Relaxed structures: P63/mcm Y5Ge3(10-10) on P-3m1 BaMg2P2(10-11)

2 cells of Y5Ge3(10-10) on 3 of BaMg2P2(10-11), with [1-21-3] along [1-10-1]; the film is strained by +1.7% and −0.1% in the plane and −0.2% along its normal. The learned potential PET-MAD placed the film on the substrate, for up to three pairs of terminations. DFT then relaxed up to 6 Å on each side of the interface, with the rest of the substrate held and the rest of the film rigid, and the same atoms of each slab alone.

The interface (21 Ba, 24 Ge, 42 Mg, 42 P and 40 Y atoms), relaxed in r2SCAN+rVV10:
169
Lattice="-6.525 -8.4632 0 6.525 -8.4632 0 0 0 50.4" pbc="T T F"
Mg 0.001 -13.741 7.079
Mg -2.174 -5.278 7.079
Mg 2.175 -5.278 7.079
P -2.173 -12.518 7.473
P 2.177 -12.518 7.473
P 0.002 -4.054 7.473
Ba -4.348 -10.03 7.581
Ba 0.002 -10.03 7.581
Ba 4.353 -10.03 7.581
P 0 -16.107 7.922
P -2.175 -7.644 7.922
P 2.175 -7.643 7.922
Mg -4.349 -6.472 8.746
Mg 0.001 -6.472 8.746
Mg 4.351 -6.472 8.746
Mg -2.175 -12.075 10.059
Mg 2.175 -12.075 10.059
Mg 0 -3.612 10.059
P -4.351 -10.827 10.813
P 0 -10.827 10.813
P 4.349 -10.827 10.813
Ba 0 -16.855 11.065
Ba -2.175 -8.392 11.065
Ba 2.175 -8.392 11.065
P -4.351 -5.937 11.279
P -0.001 -5.937 11.279
P 4.349 -5.937 11.279
Mg 0 -13.168 12.023
Mg -2.175 -4.705 12.023
Mg 2.175 -4.705 12.023
Mg -4.35 -10.387 13.445
Mg 0 -10.387 13.445
Mg 4.35 -10.387 13.445
P -2.175 -9.149 14.232
P 2.175 -9.149 14.232
P 0 -0.685 14.232
Ba -4.35 -6.708 14.421
Ba 0 -6.708 14.421
Ba 4.35 -6.708 14.421
P 0 -12.73 14.61
P -2.175 -4.267 14.61
P 2.175 -4.267 14.61
Mg -2.175 -11.491 15.396
Mg 2.175 -11.491 15.396
Mg 0 -3.028 15.396
Mg -2.175 -8.71 16.819
Mg 2.175 -8.71 16.819
Mg 0 -0.247 16.819
P -4.35 -7.472 17.605
P 0 -7.472 17.605
P 4.35 -7.472 17.605
Ba 0 -13.494 17.794
Ba -2.175 -5.031 17.794
Ba 2.175 -5.031 17.794
P -2.175 -11.053 17.983
P 2.175 -11.053 17.983
P 0 -2.59 17.983
Mg -4.35 -9.815 18.77
Mg 0 -9.815 18.77
Mg 4.35 -9.815 18.77
Mg -4.35 -7.033 20.192
Mg 0 -7.033 20.192
Mg 4.35 -7.033 20.192
P 0 -14.258 20.979
P -2.175 -5.795 20.979
P 2.175 -5.795 20.979
Ba -2.175 -11.817 21.168
Ba 2.175 -11.817 21.168
Ba 0 -3.354 21.168
P -4.35 -9.376 21.357
P 0 -9.376 21.357
P 4.35 -9.376 21.357
Mg 0 -16.601 22.143
Mg -2.175 -8.138 22.143
Mg 2.175 -8.138 22.143
Mg 0 -13.82 23.566
Mg -2.175 -5.356 23.566
Mg 2.175 -5.356 23.566
P 2.154 -12.583 24.326
P 0.024 -4.119 24.334
P -2.175 -12.612 24.481
Ba 4.357 -10.172 24.563
Ba -4.341 -10.129 24.582
Ba -0.01 -10.13 24.572
P 0.004 -16.184 24.719
P -2.175 -7.714 24.72
P 2.174 -7.72 24.709
Mg 4.353 -6.551 25.291
Mg -4.353 -6.496 25.449
Mg 0.003 -6.496 25.45
Mg 2.146 -12.141 26.864
Mg 0.052 -3.681 26.881
Mg -2.172 -12.205 27.075
P 4.358 -11.075 27.749
P -4.358 -10.868 27.923
P 0.013 -10.849 27.891
Ba 2.401 -8.346 27.891
Ba -2.189 -8.523 27.965
Ba 6.293 -8.32 27.953
P -4.426 -6.12 27.961
P 0.094 -6.138 27.963
Mg -2.158 -5.167 28.229
P 4.367 -5.748 28.928
Mg 0.371 -13.113 29.011
Mg 1.84 -4.699 29.016
Y -2.207 -11.829 30.486
Y 0.7 -9.838 30.54
Y -2.272 -3.209 30.518
Y -5.213 -9.906 30.561
Y -3.842 -6.472 30.883
Y -0.455 -6.372 30.902
Y 2.8 -6.805 31.333
Y -0.523 -15.04 31.407
Ge -2.168 -9.115 31.412
Ge 4.555 -9.13 31.54
Ge 1.06 -12.456 31.581
Ge 1.31 -4.061 31.615
Ge -2.237 -13.354 33.142
Ge -5.311 -8.254 33.129
Ge 0.959 -8.262 33.129
Ge -2.177 -4.894 33.089
Y 2.746 -10.713 33.524
Y -0.486 -2.376 33.547
Y -0.523 -10.88 33.638
Y -3.753 -10.768 33.639
Y -2.089 -7.611 34.129
Y 1.29 -14.011 34.236
Y 1.108 -5.558 34.246
Y 4.457 -7.583 34.3
Y -2.123 -12.984 36.016
Ge 1.139 -11.693 36.016
Ge -2.119 -9.909 36.014
Ge 4.406 -9.909 36.014
Y -5.381 -8.618 36.015
Y 1.144 -8.618 36.015
Y -2.123 -4.521 36.016
Ge 1.139 -3.23 36.016
Y 1.141 -14.005 37.793
Y -2.121 -7.597 37.791
Y 4.404 -7.597 37.791
Y 1.141 -5.542 37.793
Y -3.753 -10.802 38.454
Y -0.49 -10.8 38.455
Y 2.772 -10.802 38.454
Y -0.49 -2.337 38.455
Ge -2.114 -13.348 38.886
Ge -5.383 -8.256 38.887
Ge 1.142 -8.256 38.887
Ge -2.114 -4.885 38.886
Ge 1.145 -12.456 40.532
Ge -2.114 -9.147 40.534
Ge 4.411 -9.147 40.534
Ge 1.145 -3.993 40.532
Y -3.75 -6.572 40.832
Y 2.775 -6.572 40.832
Y -0.487 -15.034 40.852
Y -0.487 -6.571 40.852
Y -2.121 -11.829 41.566
Y -5.387 -9.777 41.57
Y 1.138 -9.777 41.57
Y -2.121 -3.365 41.566
Ge -2.127 -14.066 43.174
Ge -5.373 -7.542 43.178
Ge 1.152 -7.542 43.178
Ge -2.127 -5.602 43.174
Y 1.153 -13.173 43.378
Y -2.156 -8.427 43.382
Y 4.369 -8.427 43.382
Y 1.153 -4.71 43.378

The strained slab of P63/mcm Y5Ge3(10-10) alone (24 Ge and 40 Y atoms), relaxed in r2SCAN+rVV10:
64
Lattice="-6.525 -8.4632 0 6.525 -8.4632 0 0 0 25.92" pbc="T T F"
Y -2.326 -11.929 6.564
Y 0.937 -9.675 6.564
Y -2.328 -3.467 6.564
Y 0.935 -1.213 6.564
Y -0.48 -14.892 7.107
Y -3.743 -6.714 7.109
Y 2.782 -6.712 7.108
Y -0.48 -6.428 7.108
Ge 1.214 -12.413 7.35
Ge -2.047 -9.192 7.349
Ge 4.477 -9.192 7.349
Ge 1.215 -3.95 7.35
Ge -2.2 -13.384 9.099
Ge -5.464 -8.221 9.098
Ge 1.061 -8.221 9.098
Ge -2.201 -4.921 9.098
Y -0.504 -10.882 9.51
Y -3.766 -10.723 9.51
Y 2.759 -10.724 9.511
Y -0.504 -2.42 9.51
Y 1.224 -13.986 10.167
Y -2.036 -7.619 10.166
Y 4.489 -7.62 10.166
Y 1.224 -5.522 10.167
Y -2.108 -12.986 11.97
Ge 1.154 -11.694 11.97
Ge -2.104 -9.911 11.968
Ge 4.421 -9.911 11.968
Y -5.366 -8.62 11.969
Y 1.159 -8.62 11.969
Y -2.108 -4.523 11.97
Ge 1.154 -3.231 11.97
Y 1.156 -14.007 13.747
Y -2.106 -7.599 13.745
Y 4.419 -7.599 13.745
Y 1.156 -5.544 13.747
Y -3.737 -10.803 14.408
Y -0.475 -10.802 14.409
Y 2.788 -10.803 14.408
Y -0.475 -2.338 14.409
Ge -2.099 -13.35 14.84
Ge -5.368 -8.258 14.841
Ge 1.157 -8.258 14.841
Ge -2.099 -4.887 14.84
Ge 1.16 -12.458 16.486
Ge -2.099 -9.149 16.488
Ge 4.426 -9.149 16.488
Ge 1.16 -3.995 16.486
Y -0.472 -15.036 16.806
Y -3.735 -6.574 16.786
Y -0.472 -6.572 16.806
Y 2.79 -6.574 16.786
Y -2.106 -11.83 17.52
Y -5.372 -9.778 17.524
Y 1.153 -9.778 17.524
Y -2.106 -3.367 17.52
Ge -2.112 -14.067 19.128
Ge -5.358 -7.544 19.132
Ge 1.167 -7.544 19.132
Ge -2.112 -5.604 19.128
Y 1.169 -13.175 19.332
Y -2.141 -8.429 19.336
Y 4.384 -8.429 19.336
Y 1.169 -4.711 19.332

The interface (21 Ba, 24 Ge, 42 Mg, 42 P and 40 Y atoms), relaxed in r2SCAN+rVV10:
169
Lattice="-6.525 -8.4632 0 6.525 -8.4632 0 0 0 50.4" pbc="T T F"
Mg 0.001 -13.741 6.958
Mg -2.174 -5.278 6.958
Mg 2.175 -5.278 6.958
P -2.173 -12.518 7.352
P 2.177 -12.518 7.352
P 0.002 -4.054 7.352
Ba -4.348 -10.03 7.461
Ba 0.002 -10.03 7.461
Ba 4.353 -10.03 7.461
P 0 -16.107 7.801
P -2.175 -7.644 7.801
P 2.175 -7.643 7.801
Mg -4.349 -6.472 8.626
Mg 0.001 -6.472 8.626
Mg 4.351 -6.472 8.626
Mg -2.175 -12.075 9.939
Mg 2.175 -12.075 9.939
Mg 0 -3.612 9.939
P -4.351 -10.827 10.693
P 0 -10.827 10.693
P 4.349 -10.827 10.693
Ba 0 -16.855 10.945
Ba -2.175 -8.392 10.945
Ba 2.175 -8.392 10.945
P -4.351 -5.937 11.158
P -0.001 -5.937 11.158
P 4.349 -5.937 11.158
Mg 0 -13.168 11.903
Mg -2.175 -4.705 11.903
Mg 2.175 -4.705 11.903
Mg -4.35 -10.387 13.325
Mg 0 -10.387 13.325
Mg 4.35 -10.387 13.325
P -2.175 -9.149 14.111
P 2.175 -9.149 14.111
P 0 -0.685 14.111
Ba -4.35 -6.708 14.3
Ba 0 -6.708 14.3
Ba 4.35 -6.708 14.3
P 0 -12.73 14.489
P -2.175 -4.267 14.489
P 2.175 -4.267 14.489
Mg -2.175 -11.491 15.276
Mg 2.175 -11.491 15.276
Mg 0 -3.028 15.276
Mg -2.175 -8.71 16.698
Mg 2.175 -8.71 16.698
Mg 0 -0.247 16.698
P -4.35 -7.472 17.485
P 0 -7.472 17.485
P 4.35 -7.472 17.485
Ba 0 -13.494 17.674
Ba -2.175 -5.031 17.674
Ba 2.175 -5.031 17.674
P -2.175 -11.053 17.863
P 2.175 -11.053 17.863
P 0 -2.59 17.863
Mg -4.35 -9.815 18.649
Mg 0 -9.815 18.649
Mg 4.35 -9.815 18.649
Mg -4.35 -7.033 20.072
Mg 0 -7.033 20.072
Mg 4.35 -7.033 20.072
P 0 -14.258 20.858
P -2.175 -5.795 20.858
P 2.175 -5.795 20.858
Ba -2.175 -11.817 21.047
Ba 2.175 -11.817 21.047
Ba 0 -3.354 21.047
P -4.35 -9.376 21.236
P 0 -9.376 21.236
P 4.35 -9.376 21.236
Mg 0 -16.601 22.023
Mg -2.175 -8.138 22.023
Mg 2.175 -8.138 22.023
Mg 0 -13.82 23.445
Mg -2.175 -5.356 23.445
Mg 2.175 -5.356 23.445
P 2.162 -12.577 24.131
P 0.009 -4.133 24.244
P -2.171 -12.574 24.303
Ba 4.361 -10.151 24.393
Ba -4.355 -10.173 24.46
Ba 0.002 -10.147 24.454
P 0.007 -16.175 24.6
P -2.18 -7.735 24.606
P 2.177 -7.68 24.614
Mg -4.342 -6.456 25.332
Mg -0.037 -6.481 25.391
Mg 4.383 -6.467 25.394
Mg 2.189 -12.14 26.677
Mg -0.059 -3.696 26.857
Mg -2.147 -12.16 26.963
P 4.285 -10.868 27.46
P 0.105 -10.91 27.708
Ba 2.254 -8.419 27.704
P -4.383 -11.072 27.818
Ba -6.482 -8.507 27.798
P -4.301 -5.984 27.828
Ba -2.332 -8.517 27.852
P -0.138 -6.054 27.989
P 4.424 -6.058 28.037
Mg -2.36 -4.584 28.727
Mg 0.176 -13.327 28.803
Mg 2.117 -5.057 28.99
Y 1.046 -10.589 30.379
Y -4.612 -10.658 30.624
Y -0.679 -6.669 30.612
Y 4.788 -6.65 30.736
Ge -5.339 -7.906 30.925
Ge -1.564 -9.477 31.005
Ge 5.598 -9.431 30.959
Ge 1.912 -7.796 31.038
Y 1.626 -13.871 32.26
Y -1.388 -3.414 32.397
Y -1.543 -11.846 32.516
Y 1.917 -5.47 32.627
Y -3.137 -8.488 33.138
Y 3.46 -8.823 33.185
Y 0.165 -8.692 33.327
Ge 1.765 -11.279 33.493
Y -6.353 -8.642 33.511
Ge -1.513 -14.528 33.641
Ge -1.4 -6.045 33.576
Ge 1.849 -2.747 33.63
Ge 5.023 -10.371 35.218
Ge -1.526 -10.316 35.205
Ge 1.839 -6.998 35.227
Ge -4.672 -6.927 35.206
Y -3.089 -12.882 35.641
Y 0.172 -12.883 35.64
Y -3.089 -4.419 35.641
Y 0.171 -4.42 35.64
Y -4.723 -9.676 36.301
Y 1.803 -9.676 36.301
Y -1.457 -7.626 36.304
Y 5.068 -7.626 36.304
Ge -1.461 -13.774 38.08
Ge 1.806 -11.991 38.078
Y -1.456 -10.699 38.079
Y -4.723 -6.602 38.08
Y 1.802 -6.602 38.08
Ge -1.461 -5.311 38.08
Ge 1.806 -3.527 38.078
Y -1.456 -2.236 38.079
Y -4.727 -9.671 39.841
Y 1.798 -9.671 39.841
Y -1.463 -7.628 39.844
Y 5.062 -7.628 39.844
Y -3.088 -12.878 40.51
Y 0.175 -12.886 40.512
Y -3.088 -4.415 40.51
Y 0.175 -4.423 40.512
Ge -1.448 -10.323 40.945
Ge 5.077 -10.323 40.945
Ge -4.711 -6.98 40.946
Ge 1.814 -6.98 40.946
Ge -1.464 -14.524 42.622
Ge 1.807 -11.248 42.622
Ge -1.464 -6.06 42.622
Ge 1.807 -2.785 42.622
Y -3.087 -8.66 42.874
Y 3.438 -8.66 42.874
Y -6.351 -8.642 42.874
Y 0.174 -8.642 42.874
Y 1.809 -13.981 43.47
Y -1.455 -11.783 43.467
Y 1.809 -5.518 43.47
Y -1.455 -3.32 43.467

The strained slab of P63/mcm Y5Ge3(10-10) alone (24 Ge and 40 Y atoms), relaxed in r2SCAN+rVV10:
64
Lattice="-6.525 -8.4632 0 6.525 -8.4632 0 0 0 25.92" pbc="T T F"
Y 1.202 -10.491 6.529
Y -0.864 -6.792 6.528
Y -4.632 -10.624 6.63
Y 4.966 -6.661 6.63
Ge -1.53 -9.554 6.812
Ge 5.643 -9.445 6.795
Ge -5.304 -7.838 6.796
Ge 1.87 -7.729 6.813
Y 1.629 -13.928 8.326
Y -1.299 -3.356 8.324
Y -1.531 -11.827 8.451
Y 1.865 -5.456 8.451
Y 3.452 -8.744 9.049
Y -3.114 -8.535 9.046
Y 0.169 -8.641 9.245
Ge 1.759 -11.243 9.374
Y -6.356 -8.644 9.382
Ge -1.421 -6.04 9.375
Ge -1.497 -14.537 9.487
Ge 1.837 -2.746 9.488
Ge 5.006 -10.351 11.087
Ge -1.516 -10.304 11.092
Ge 1.852 -6.979 11.092
Ge -4.669 -6.932 11.087
Y -3.092 -12.873 11.526
Y 0.168 -12.874 11.524
Y -3.092 -4.41 11.526
Y 0.168 -4.411 11.524
Y -4.726 -9.667 12.186
Y 1.799 -9.667 12.186
Y -1.46 -7.617 12.189
Y 5.065 -7.617 12.189
Ge -1.464 -13.765 13.965
Ge 1.803 -11.982 13.963
Y -1.459 -10.691 13.964
Y -4.726 -6.593 13.965
Y 1.798 -6.593 13.965
Ge -1.464 -5.302 13.965
Ge 1.803 -3.519 13.963
Y -1.459 -2.227 13.964
Y -4.73 -9.662 15.726
Y 1.795 -9.662 15.726
Y -1.466 -7.62 15.729
Y 5.059 -7.62 15.729
Y -3.091 -12.869 16.395
Y 0.172 -12.878 16.397
Y -3.091 -4.406 16.395
Y 0.172 -4.415 16.397
Ge -1.451 -10.314 16.83
Ge 5.074 -10.314 16.83
Ge -4.715 -6.971 16.831
Ge 1.81 -6.971 16.831
Ge -1.467 -14.515 18.507
Ge 1.804 -11.239 18.507
Ge -1.467 -6.052 18.507
Ge 1.804 -2.776 18.507
Y -3.09 -8.651 18.759
Y 3.435 -8.651 18.759
Y -6.354 -8.633 18.759
Y 0.171 -8.633 18.759
Y 1.806 -13.972 19.355
Y -1.458 -11.775 19.352
Y 1.805 -5.509 19.355
Y -1.458 -3.312 19.352

The interface (21 Ba, 24 Ge, 42 Mg, 42 P and 40 Y atoms), relaxed in r2SCAN+rVV10:
169
Lattice="-6.525 -8.4632 0 6.525 -8.4632 0 0 0 50.4" pbc="T T F"
Mg 0.001 -13.741 6.727
Mg -2.174 -5.278 6.727
Mg 2.175 -5.278 6.727
P -2.173 -12.518 7.121
P 2.177 -12.518 7.121
P 0.002 -4.054 7.121
Ba -4.348 -10.03 7.23
Ba 0.002 -10.03 7.23
Ba 4.353 -10.03 7.23
P 0 -16.107 7.571
P -2.175 -7.644 7.571
P 2.175 -7.643 7.571
Mg -4.349 -6.472 8.395
Mg 0.001 -6.472 8.395
Mg 4.351 -6.472 8.395
Mg -2.175 -12.075 9.708
Mg 2.175 -12.075 9.708
Mg 0 -3.612 9.708
P -4.351 -10.827 10.462
P 0 -10.827 10.462
P 4.349 -10.827 10.462
Ba 0 -16.855 10.714
Ba -2.175 -8.392 10.714
Ba 2.175 -8.392 10.714
P -4.351 -5.937 10.927
P -0.001 -5.937 10.927
P 4.349 -5.937 10.927
Mg 0 -13.168 11.672
Mg -2.175 -4.705 11.672
Mg 2.175 -4.705 11.672
Mg -4.35 -10.387 13.094
Mg 0 -10.387 13.094
Mg 4.35 -10.387 13.094
P -2.175 -9.149 13.88
P 2.175 -9.149 13.88
P 0 -0.685 13.88
Ba -4.35 -6.708 14.069
Ba 0 -6.708 14.069
Ba 4.35 -6.708 14.069
P 0 -12.73 14.258
P -2.175 -4.267 14.258
P 2.175 -4.267 14.258
Mg -2.175 -11.491 15.045
Mg 2.175 -11.491 15.045
Mg 0 -3.028 15.045
Mg -2.175 -8.71 16.467
Mg 2.175 -8.71 16.467
Mg 0 -0.247 16.467
P -4.35 -7.472 17.254
P 0 -7.472 17.254
P 4.35 -7.472 17.254
Ba 0 -13.494 17.443
Ba -2.175 -5.031 17.443
Ba 2.175 -5.031 17.443
P -2.175 -11.053 17.632
P 2.175 -11.053 17.632
P 0 -2.59 17.632
Mg -4.35 -9.815 18.418
Mg 0 -9.815 18.418
Mg 4.35 -9.815 18.418
Mg -4.35 -7.033 19.841
Mg 0 -7.033 19.841
Mg 4.35 -7.033 19.841
P 0 -14.258 20.627
P -2.175 -5.795 20.627
P 2.175 -5.795 20.627
Ba -2.175 -11.817 20.816
Ba 2.175 -11.817 20.816
Ba 0 -3.354 20.816
P -4.35 -9.376 21.005
P 0 -9.376 21.005
P 4.35 -9.376 21.005
Mg 0 -16.601 21.792
Mg -2.175 -8.138 21.792
Mg 2.175 -8.138 21.792
Mg 0 -13.82 23.214
Mg -2.175 -5.356 23.214
Mg 2.175 -5.356 23.214
P -2.18 -12.613 23.957
P 2.18 -12.611 23.956
P 0.001 -4.178 24.079
Ba -0.006 -10.164 24.198
Ba -4.357 -10.114 24.153
Ba 4.362 -10.122 24.15
P 0.003 -16.142 24.401
P 2.184 -7.713 24.445
P -2.185 -7.714 24.452
Mg -0.003 -6.567 24.832
Mg -4.344 -6.462 25.244
Mg 4.354 -6.465 25.23
Mg -2.183 -12.061 26.473
Mg 2.175 -12.059 26.471
Mg -0.004 -3.533 26.713
P -4.311 -10.745 27.155
P 4.313 -10.742 27.155
P -0.004 -10.868 27.263
Ba -6.514 -8.46 27.63
Ba 2.155 -8.553 27.846
P -4.304 -5.955 27.865
P 4.299 -5.961 27.855
Ba -2.156 -8.6 27.97
Mg 0.001 -13.086 28.412
Mg -2.437 -4.268 28.632
Mg 2.409 -4.246 28.657
P -0.022 -5.047 29.2
Y -1.694 -14.605 30.725
Y 1.645 -14.569 30.809
Ge 0.348 -8.549 30.846
Ge -3.059 -12.068 30.939
Ge 0.028 -0.124 30.871
Ge 3.177 -12.093 30.97
Y -1.625 -6.231 31.261
Y 1.587 -5.957 31.38
Y -0.346 -2.942 31.412
Y -0.075 -11.409 31.54
Y -3.672 -9.391 31.831
Y 3.067 -9.333 31.863
Y -0.137 -16.647 33.625
Ge -0.046 -13.622 33.59
Y -0.081 -8.351 33.623
Ge -3.375 -7.047 33.614
Ge -0.132 -5.174 33.63
Y -3.143 -12.407 33.666
Y 3.143 -12.444 33.673
Ge 3.282 -7.009 33.655
Y -0.025 -2.874 35.319
Y -0.016 -11.372 35.374
Y -3.322 -9.293 35.41
Y 3.224 -9.298 35.417
Y -1.684 -14.565 36.066
Y 1.578 -14.564 36.067
Y -1.684 -6.102 36.066
Y 1.578 -6.1 36.067
Ge -3.316 -12.003 36.517
Ge 3.209 -12.003 36.517
Ge -0.052 -8.664 36.515
Ge -0.052 -0.201 36.515
Ge -0.05 -12.893 38.06
Ge -3.318 -7.772 38.059
Ge 3.207 -7.772 38.059
Ge -0.05 -4.43 38.06
Y -4.946 -10.333 38.51
Y -1.685 -10.334 38.508
Y 1.579 -10.333 38.51
Y 4.84 -10.334 38.508
Y -0.057 -15.578 39.176
Y -0.057 -7.115 39.176
Y -3.317 -5.088 39.179
Y 3.208 -5.088 39.179
Y -0.06 -12.51 40.922
Ge -3.317 -11.289 40.944
Ge 3.208 -11.289 40.944
Ge -0.055 -9.379 40.944
Y -3.318 -8.162 40.921
Y 3.207 -8.162 40.921
Y -0.06 -4.047 40.922
Ge -0.055 -0.916 40.944
Y -0.076 -15.527 42.899
Y -0.076 -7.063 42.899
Y -3.336 -5.142 42.897
Y 3.189 -5.142 42.897
Y -4.947 -10.327 43.31
Y -1.685 -10.34 43.314
Y 1.577 -10.327 43.31
Y 4.841 -10.34 43.314
Ge -0.04 -12.735 43.734
Ge -3.306 -7.937 43.736
Ge 3.219 -7.937 43.736
Ge -0.04 -4.272 43.734

The strained slab of P63/mcm Y5Ge3(10-10) alone (24 Ge and 40 Y atoms), relaxed in r2SCAN+rVV10:
64
Lattice="-6.525 -8.4632 0 6.525 -8.4632 0 0 0 25.92" pbc="T T F"
Ge -3.083 -12.153 6.488
Ge 3.451 -12.156 6.487
Ge -6.343 -8.446 6.488
Ge 0.187 -8.447 6.487
Y -1.645 -14.646 6.978
Y 1.617 -14.414 6.971
Y -1.644 -6.188 6.978
Y 1.617 -5.954 6.97
Y -0.282 -11.254 7.353
Y -3.545 -9.346 7.354
Y 2.987 -9.348 7.352
Y -0.276 -2.793 7.353
Y -0.042 -16.729 9.315
Ge -0.062 -13.592 9.317
Y -3.307 -12.336 9.316
Y 3.221 -12.334 9.315
Y -0.036 -8.266 9.315
Ge -3.329 -7.008 9.318
Ge 3.197 -7.008 9.317
Ge -0.062 -5.13 9.318
Y -0.021 -11.333 11.066
Y -3.283 -9.268 11.065
Y 3.242 -9.268 11.066
Y -0.021 -2.869 11.066
Y -1.671 -14.532 11.74
Y 1.591 -14.53 11.741
Y -1.671 -6.069 11.74
Y 1.591 -6.067 11.741
Ge -3.303 -11.97 12.19
Ge 3.222 -11.97 12.19
Ge -0.039 -8.631 12.189
Ge -0.039 -0.168 12.189
Ge -0.037 -12.86 13.734
Ge -3.305 -7.739 13.733
Ge 3.219 -7.739 13.733
Ge -0.037 -4.397 13.734
Y -4.933 -10.3 14.183
Y -1.672 -10.301 14.182
Y 1.592 -10.3 14.183
Y 4.853 -10.301 14.182
Y -0.044 -15.545 14.85
Y -0.044 -7.082 14.85
Y -3.304 -5.055 14.852
Y 3.221 -5.055 14.852
Y -0.048 -12.477 16.595
Ge -3.304 -11.256 16.618
Ge 3.221 -11.256 16.618
Ge -0.043 -9.346 16.617
Y -3.306 -8.129 16.595
Y 3.219 -8.129 16.595
Y -0.048 -4.014 16.595
Ge -0.042 -0.883 16.617
Y -0.063 -15.494 18.572
Y -0.063 -7.03 18.572
Y -3.323 -5.109 18.57
Y 3.202 -5.109 18.57
Y -4.935 -10.294 18.983
Y -1.672 -10.307 18.987
Y 1.59 -10.294 18.983
Y 4.853 -10.307 18.987
Ge -0.027 -12.702 19.408
Ge -3.293 -7.904 19.41
Ge 3.232 -7.904 19.41
Ge -0.027 -4.239 19.408
